Relaxed point defects in SiGe7O16 (P2)

Each is one defect in a periodic cell, named by the atoms that it adds and removes. Nearby atoms may have rearranged, and its site needn't be the most stable one. Unless it was free, the lattice is the bulk crystal's, which may come from another functional.

One O vacancy (Ge14O31Si2, charge +2), loosely relaxed in r2SCAN:
47
Lattice="7.0532 -7.0499 0.0082 -7.0532 -7.0499 -0.0082 7.0573 0 -7.0492" pbc="T T T"
Si 7.037 -4.573 -7.016
Ge 10.63 -8.365 -6.943
O 9.094 -7.502 -6.889
O 5.868 -10.781 -6.793
O 2.122 -7.199 -6.782
O 5.803 -3.634 -6.516
O 7.296 -5.622 -5.805
O 0.172 -5.63 -5.675
O 3.783 -9.172 -5.635
Ge 8.141 -7.124 -5.454
Ge 4.836 -10.56 -5.389
O 3.765 -2.091 -5.367
Ge 1.244 -6.953 -5.287
O 3.713 -11.941 -5.24
Ge 4.739 -3.529 -5.121
O 0.213 -8.412 -4.999
O 7.052 -8.421 -5.011
O 3.73 -4.935 -4.897
O 9.127 -6.865 -3.989
Ge 3.541 -12.999 -3.881
Ge 0.291 -9.708 -3.896
O 5.611 -10.448 -3.811
O 2.079 -6.859 -3.751
O 5.824 -3.437 -3.669
Ge 6.989 -9.372 -3.514
Ge 3.496 -5.859 -3.397
O -2.052 -6.799 -3.32
O 1.362 -3.334 -3.283
O 1.698 -10.414 -3.221
O 4.881 -6.899 -3.128
O 3.516 -12.177 -2.155
O 6.863 -8.48 -1.998
O 3.274 -4.905 -1.942
Ge 2.239 -3.486 -1.763
Ge 5.838 -7.087 -1.662
Ge -1.934 -6.122 -1.691
Ge 2.479 -10.759 -1.647
O 3.288 -2.089 -1.525
O -0.475 -5.241 -1.397
O 3.591 -9.48 -1.277
O 6.834 -5.675 -1.333
O 1.403 -11 -0.315
O -2.178 -7.142 -0.314
O 1.291 -3.684 -0.281
O 4.916 -7.276 -0.166
Si 0.016 -11.837 -0.007
Ge -3.552 -8.242 -0.043

One O vacancy (Ge14O31Si2, charge -2), loosely relaxed in r2SCAN:
47
Lattice="7.0532 -7.0499 0.0082 -7.0532 -7.0499 -0.0082 7.0573 0 -7.0492" pbc="T T T"
Si 7.007 -11.664 -7.046
Ge 3.306 -8.171 -7.033
O 5.725 -10.649 -6.822
O 9.356 -7.273 -6.775
O 1.92 -7.184 -6.727
O 5.748 -3.917 -6.678
O 7.062 -12.536 -5.718
O 7.345 -5.697 -5.74
O 3.681 -9.119 -5.576
O 3.757 -2.312 -5.633
Ge 8.351 -7.074 -5.351
Ge 4.792 -10.46 -5.34
Ge 4.709 -3.775 -5.23
O -0.017 -8.419 -5.12
O 3.762 -11.877 -5.038
O 7.371 -8.501 -5.038
Ge 1.091 -6.844 -5.043
O 3.707 -5.146 -4.902
O 5.652 -10.253 -3.805
O 9.208 -6.797 -3.837
O 5.608 -3.403 -3.751
Ge 3.537 -12.791 -3.552
Ge -0.103 -9.316 -3.637
Ge 7.144 -9.343 -3.492
Ge 3.51 -6.278 -3.374
O 1.354 -10.298 -3.296
O -2.113 -6.758 -3.258
O 5.356 -6.748 -3.307
O 1.402 -3.437 -3.245
O -0.244 -8.436 -2.082
O 3.244 -11.943 -2.039
O 7.11 -8.42 -1.989
O 3.472 -4.944 -1.99
Ge 2.198 -10.536 -1.774
Ge 2.358 -3.641 -1.755
Ge -1.277 -7.056 -1.731
Ge 6.055 -6.995 -1.746
O 3.339 -9.217 -1.513
O -0.156 -12.552 -1.352
O 3.213 -2.118 -1.438
O -0.242 -5.684 -1.345
O 1.273 -3.843 -0.352
O 1.26 -10.715 -0.299
O 5.071 -7.336 -0.304
O -2.273 -7.218 -0.3
Ge 3.674 -8.352 -0.013
Si 0.005 -4.786 -0.008

One O vacancy (Ge14O31Si2, charge -1, atomic moments summing to 0.8 μB), relaxed in r2SCAN:
47
Lattice="7.0532 -7.0499 0.0082 -7.0532 -7.0499 -0.0082 7.0573 0 -7.0492" pbc="T T T"
Si 7.037 -11.748 -7.04
Ge 10.621 -8.295 -7.033
Si 7.05 -4.71 -7.031
O 2.063 -7.258 -6.859
O 9.199 -7.283 -6.776
O 5.751 -10.776 -6.741
O 5.777 -3.771 -6.667
O 0.171 -5.602 -5.736
O 7.303 -5.611 -5.699
O 3.681 -9.209 -5.589
O 3.742 -2.192 -5.571
Ge 4.775 -10.555 -5.297
Ge 8.262 -7.029 -5.314
Ge 1.312 -6.92 -5.221
Ge 4.754 -3.61 -5.227
O 0.207 -8.39 -5.069
O 3.754 -11.973 -5.014
O 7.223 -8.415 -4.996
O 3.741 -4.999 -4.96
O 5.626 -10.319 -3.769
O 9.162 -6.823 -3.811
O 5.65 -3.279 -3.739
Ge 0.014 -9.293 -3.589
Ge 3.523 -12.864 -3.515
Ge 7.054 -9.311 -3.481
Ge 3.403 -6.128 -3.548
O 1.397 -10.362 -3.269
O 5.088 -6.823 -3.271
O 1.365 -3.352 -3.262
O -2.135 -6.845 -3.213
O -0.056 -8.315 -2.105
O 3.287 -5.045 -2.06
O 3.295 -11.981 -2.009
O 6.956 -8.394 -1.981
Ge 2.294 -3.636 -1.782
Ge 2.246 -10.582 -1.745
Ge -1.205 -7.032 -1.726
Ge 5.891 -6.987 -1.731
O 3.318 -9.21 -1.471
O 3.331 -2.235 -1.484
O 6.826 -5.543 -1.357
O -0.28 -5.591 -1.326
O 1.271 -10.789 -0.302
O -2.126 -7.35 -0.27
O 4.941 -7.247 -0.262
O 1.288 -3.796 -0.334
Ge -3.61 -8.292 -0.038

One O vacancy (Ge14O31Si2, charge +1, atomic moments summing to 0.7 μB), loosely relaxed in r2SCAN:
47
Lattice="7.0532 -7.0499 0.0082 -7.0532 -7.0499 -0.0082 7.0573 0 -7.0492" pbc="T T T"
Si 7.115 -11.869 -7.048
Ge 10.646 -8.405 -6.973
Si 7.04 -4.565 -7.008
O 9.094 -7.557 -6.926
O 5.904 -10.803 -6.806
O 2.098 -7.231 -6.757
O 5.802 -3.64 -6.535
O 7.284 -5.677 -5.858
O 3.827 -9.185 -5.653
O 0.167 -5.668 -5.674
Ge 8.156 -7.149 -5.494
Ge 4.858 -10.583 -5.414
O 3.818 -2.054 -5.379
O 3.748 -11.974 -5.266
Ge 1.177 -7.05 -5.263
Ge 4.841 -3.462 -5.069
O 7.069 -8.446 -5.031
O 0.223 -8.497 -4.938
O 3.779 -4.865 -4.927
O 9.143 -6.892 -4.029
Ge 3.538 -13.002 -3.889
O 5.622 -10.462 -3.829
O 2.098 -6.823 -3.778
O 5.787 -3.369 -3.59
Ge 6.994 -9.38 -3.528
Ge 3.515 -5.82 -3.47
Ge 0.124 -9.32 -3.352
O -2.056 -6.799 -3.31
O 1.367 -3.337 -3.289
O 1.561 -10.439 -3.193
O 4.898 -6.873 -3.18
O 3.5 -12.177 -2.181
O 6.85 -8.474 -2.026
O 3.291 -4.914 -1.975
Ge 2.254 -3.505 -1.776
Ge 2.424 -10.746 -1.701
Ge 5.829 -7.07 -1.701
Ge -1.955 -6.096 -1.686
O 3.279 -2.091 -1.528
O -0.49 -5.22 -1.404
O 3.599 -9.517 -1.301
O 6.859 -5.696 -1.331
O 1.451 -11.051 -0.285
O -2.206 -7.139 -0.326
O 1.312 -3.713 -0.299
O 4.889 -7.267 -0.223
Ge -3.572 -8.247 -0.04

One O vacancy (Ge28O63Si4), relaxed in r2SCAN:
95
Lattice="-7.0573 7.0499 7.0492 7.0573 7.0499 -7.0492 -7.049 7.0499 -7.0655" pbc="T T T"
O 0.136 12.716 -12.09
Ge -0.028 11.819 -10.582
O 1.364 10.776 -10.308
O -2.15 14.349 -10.279
O -3.744 9.126 -9.082
O 3.27 9.145 -9.067
O -0.177 12.781 -9.112
O -3.892 16.236 -9.14
Ge -4.796 10.517 -8.821
Ge 2.253 10.559 -8.804
Ge -1.234 14.154 -8.788
Ge -4.825 17.685 -8.804
O -3.744 11.892 -8.514
O -0.229 8.527 -8.408
O -5.824 10.244 -7.426
O 1.287 10.342 -7.351
O -5.819 17.458 -7.367
O -2.167 13.9 -7.321
Ge -3.551 12.849 -7.053
Si 0.004 9.387 -7.039
O 2.225 6.86 -6.832
O -4.963 13.869 -6.818
O -1.267 10.339 -6.684
O -6.86 8.423 -5.766
O 0.248 8.455 -5.731
O -6.822 15.574 -5.721
O -3.338 11.941 -5.566
Ge -5.862 7.037 -5.37
Ge 1.233 7.043 -5.387
Ge -5.885 14.134 -5.346
Ge -2.236 10.605 -5.238
O 0.187 5.653 -5.082
O -3.256 9.181 -5.006
O 3.691 9.159 -5.048
O -6.956 12.764 -5.048
O 0.071 12.833 -4.996
O -3.354 16.238 -5.014
O -4.928 7.235 -3.888
O 2.091 7.224 -3.858
O -8.454 10.743 -3.851
O -4.991 14.311 -3.839
O -8.478 17.817 -3.795
O -1.425 10.905 -3.704
Ge 0.033 4.772 -3.558
Ge -7.086 11.82 -3.563
Ge -3.521 8.244 -3.544
Ge 3.469 8.274 -3.544
Ge -3.574 15.315 -3.526
Ge -0.167 12.13 -3.373
O 1.413 3.707 -3.285
O -5.696 10.759 -3.314
O -2.165 14.301 -3.274
O -2.094 7.254 -3.233
O -9.162 14.292 -3.229
O 1.271 11.121 -3.125
O -0.098 5.722 -2.075
O -7.205 12.748 -2.063
O -3.797 9.115 -2.038
Ge -1.108 13.934 -1.894
Ge -4.822 10.53 -1.803
Ge -1.166 7.086 -1.744
Ge -8.237 14.145 -1.735
O -3.735 4.885 -1.498
O -3.753 11.899 -1.537
O -7.321 8.517 -1.353
O -0.204 8.508 -1.353
O -10.694 11.896 -1.441
O -5.798 10.349 -0.353
O -1.976 13.661 -0.369
O -2.104 6.836 -0.276
O -9.144 13.904 -0.244
Si -0.043 2.21 -0.077
Ge -3.484 12.809 -0.058
Ge -3.515 5.818 -0.023
Si -7.076 9.403 -0.01
Si -0.014 9.397 -0.003
Ge -10.533 12.863 0.015
O -1.344 3.148 0.233
O -4.925 6.834 0.247
O -11.994 13.83 0.201
O -8.369 10.335 0.324
O -1.334 10.304 0.297
O -6.807 8.537 1.337
O -3.295 4.868 1.437
O -3.352 11.905 1.446
O -10.361 11.962 1.512
Ge -2.273 3.459 1.697
Ge -5.869 7.097 1.706
Ge -2.296 10.532 1.755
Ge -9.333 10.556 1.78
O -3.324 9.127 2.027
O -4.963 7.241 3.221
O -8.431 10.777 3.275
Ge -3.537 8.235 3.531
O -7.264 8.341 5.632

One O vacancy (Ge14O31Si2, charge +2), loosely relaxed in HSE06:
47
Lattice="7.0532 -7.0499 0.0082 -7.0532 -7.0499 -0.0082 7.0573 0 -7.0492" pbc="T T T"
Si 7.035 -4.581 -7.016
Ge 10.632 -8.379 -6.94
O 9.1 -7.524 -6.884
O 5.879 -10.787 -6.79
O 2.129 -7.21 -6.765
O 5.814 -3.643 -6.499
O 7.303 -5.634 -5.818
O 0.18 -5.637 -5.682
O 3.794 -9.178 -5.642
Ge 8.152 -7.124 -5.461
Ge 4.846 -10.554 -5.397
O 3.778 -2.102 -5.373
Ge 1.248 -6.952 -5.283
O 3.73 -11.931 -5.235
Ge 4.748 -3.529 -5.116
O 0.227 -8.405 -4.975
O 7.066 -8.409 -4.999
O 3.748 -4.93 -4.886
O 9.134 -6.855 -4.004
Ge 3.54 -12.996 -3.896
Ge 0.294 -9.699 -3.888
O 5.621 -10.433 -3.827
O 2.081 -6.845 -3.755
O 5.832 -3.415 -3.67
Ge 6.99 -9.361 -3.513
Ge 3.494 -5.853 -3.397
O -2.07 -6.792 -3.313
O 1.356 -3.319 -3.27
O 1.688 -10.396 -3.197
O 4.87 -6.89 -3.119
O 3.508 -12.177 -2.172
O 6.851 -8.471 -2.007
O 3.262 -4.894 -1.956
Ge 2.233 -3.482 -1.76
Ge 5.83 -7.086 -1.664
Ge -1.943 -6.122 -1.691
Ge 2.48 -10.761 -1.639
O 3.278 -2.093 -1.516
O -0.497 -5.239 -1.391
O 3.591 -9.499 -1.261
O 6.827 -5.683 -1.333
O 1.397 -11.015 -0.326
O -2.2 -7.149 -0.333
O 1.28 -3.692 -0.292
O 4.909 -7.295 -0.18
Si 0.015 -11.85 -0.011
Ge -3.558 -8.254 -0.04

One O vacancy (Ge14O31Si2, charge +1, atomic moments summing to 0.7 μB), loosely relaxed in HSE06:
47
Lattice="7.0532 -7.0499 0.0082 -7.0532 -7.0499 -0.0082 7.0573 0 -7.0492" pbc="T T T"
Ge 10.647 -8.413 -6.967
Si 7.036 -4.571 -7.01
O 9.099 -7.573 -6.917
O 5.917 -10.81 -6.8
O 2.1 -7.247 -6.747
O 5.812 -3.646 -6.52
O 7.289 -5.687 -5.871
O 3.843 -9.188 -5.664
O 0.172 -5.68 -5.679
Ge 8.164 -7.146 -5.498
Ge 4.868 -10.579 -5.421
O 3.832 -2.063 -5.384
O 3.763 -11.962 -5.262
Ge 1.183 -7.051 -5.261
Ge 4.852 -3.462 -5.063
O 7.082 -8.432 -5.019
O 0.239 -8.493 -4.92
O 3.797 -4.861 -4.918
O 9.147 -6.876 -4.042
Ge 3.536 -12.995 -3.901
O 5.632 -10.45 -3.845
O 2.103 -6.81 -3.787
O 5.796 -3.358 -3.591
Ge 6.994 -9.37 -3.528
Ge 3.515 -5.813 -3.47
Ge 0.131 -9.323 -3.348
O -2.073 -6.788 -3.306
O 1.36 -3.321 -3.279
O 1.561 -10.438 -3.172
O 4.891 -6.86 -3.171
O 3.493 -12.177 -2.194
O 6.836 -8.465 -2.035
O 3.278 -4.903 -1.988
Ge 2.248 -3.501 -1.775
Ge 2.422 -10.748 -1.69
Ge 5.821 -7.067 -1.702
Ge -1.966 -6.093 -1.688
O 3.268 -2.095 -1.52
O -0.512 -5.218 -1.398
O 3.594 -9.534 -1.279
O 6.854 -5.705 -1.331
O 1.448 -11.07 -0.288
O -2.229 -7.14 -0.344
O 1.302 -3.721 -0.311
O 4.881 -7.282 -0.236
Si 0.057 -11.884 0
Ge -3.577 -8.256 -0.041

One O vacancy (Ge14O31Si2), loosely relaxed in HSE06:
47
Lattice="7.0532 -7.0499 0.0082 -7.0532 -7.0499 -0.0082 7.0573 0 -7.0492" pbc="T T T"
Si 7.077 -11.732 -7.043
Ge 10.645 -8.285 -7.015
O 9.179 -7.347 -6.785
O 2.254 -7.232 -6.803
O 5.739 -10.873 -6.711
O 5.753 -3.879 -6.746
O 7.234 -5.717 -5.743
O 0.362 -5.532 -5.717
O 3.753 -9.218 -5.591
O 3.795 -2.183 -5.573
Ge 1.285 -6.978 -5.363
Ge 4.766 -10.612 -5.275
Ge 8.225 -7.096 -5.334
Ge 4.87 -3.535 -5.264
O 3.668 -11.957 -5.017
O 7.192 -8.475 -5
O 0.14 -8.261 -5.022
O 3.844 -4.93 -4.964
O 5.627 -10.389 -3.761
O 2.168 -6.836 -3.847
O 9.106 -6.847 -3.84
O 5.701 -3.173 -3.761
Ge 3.434 -12.859 -3.53
Ge 7.031 -9.363 -3.493
Ge 3.583 -5.854 -3.503
Ge -0.142 -8.97 -3.418
O -2.2 -6.785 -3.253
O 1.346 -3.387 -3.251
O 4.996 -6.844 -3.18
O 1.289 -9.961 -3.123
O 3.12 -11.933 -2.08
O 6.925 -8.41 -2.016
O 3.304 -4.99 -2.005
Ge -1.115 -7.204 -1.925
Ge 2.226 -3.627 -1.753
Ge 2.224 -10.469 -1.747
Ge 5.906 -7.014 -1.689
O 3.254 -2.241 -1.473
O 3.415 -9.223 -1.432
O -0.236 -5.759 -1.391
O 6.875 -5.601 -1.313
O -1.972 -7.528 -0.417
O 1.218 -10.686 -0.328
O 1.234 -3.896 -0.342
O 4.961 -7.23 -0.226
Ge -3.478 -8.344 -0.049
Si -0.047 -4.852 -0.047
